Relaxed structures from a DFT study of the gas-phase addition Nb((CH3)3CN)(N(CH3)2)3 + H2O → Nb((CH3)3CNH)(N(CH3)2)3(OH)

They can include metastable forms and fragments. Learned potentials proposed many of the starting structures.

A free molecule (10 C, 29 H, 4 N, 1 Nb and 1 O atoms, singlet), relaxed in ωB97X-D3(BJ):
45
pbc="F F F"
Nb 0.463 0.471 0.22
C -3.396 -0.222 -1.392
H -3.147 -0.335 -2.46
H -3.45 0.854 -1.162
H -4.394 -0.661 -1.231
C -2.343 -0.908 -0.509
C -2.3 -2.411 -0.823
H -2.038 -2.58 -1.88
H -3.277 -2.886 -0.633
H -1.543 -2.908 -0.199
C -2.697 -0.689 0.964
H -1.991 -1.211 1.622
H -2.66 0.382 1.218
H -3.712 -1.063 1.168
N -1.031 -0.311 -0.801
H -0.908 -0.196 -1.803
C 0.734 -2.114 1.64
H 1.658 -2.441 2.155
H 0.85 -2.332 0.568
H -0.095 -2.74 2.025
N 0.469 -0.702 1.864
C 0.313 -0.421 3.274
H -0.53 -1.001 3.701
H 0.116 0.647 3.423
H 1.221 -0.705 3.843
C 1.911 2.787 -1.263
H 2.006 3.152 -2.304
H 2.784 2.162 -1.033
H 1.954 3.68 -0.605
N 0.682 2.039 -1.078
C -0.463 2.878 -1.383
H -1.399 2.308 -1.305
H -0.393 3.293 -2.408
H -0.539 3.748 -0.694
C 3.382 -0.39 0.533
H 4.2 0.314 0.284
H 3.092 -0.223 1.58
H 3.791 -1.415 0.445
N 2.239 -0.207 -0.338
C 2.539 -0.49 -1.729
H 3.347 0.16 -2.117
H 1.654 -0.324 -2.36
H 2.863 -1.54 -1.857
O 0.003 1.819 1.573
H 0.038 2.731 1.267
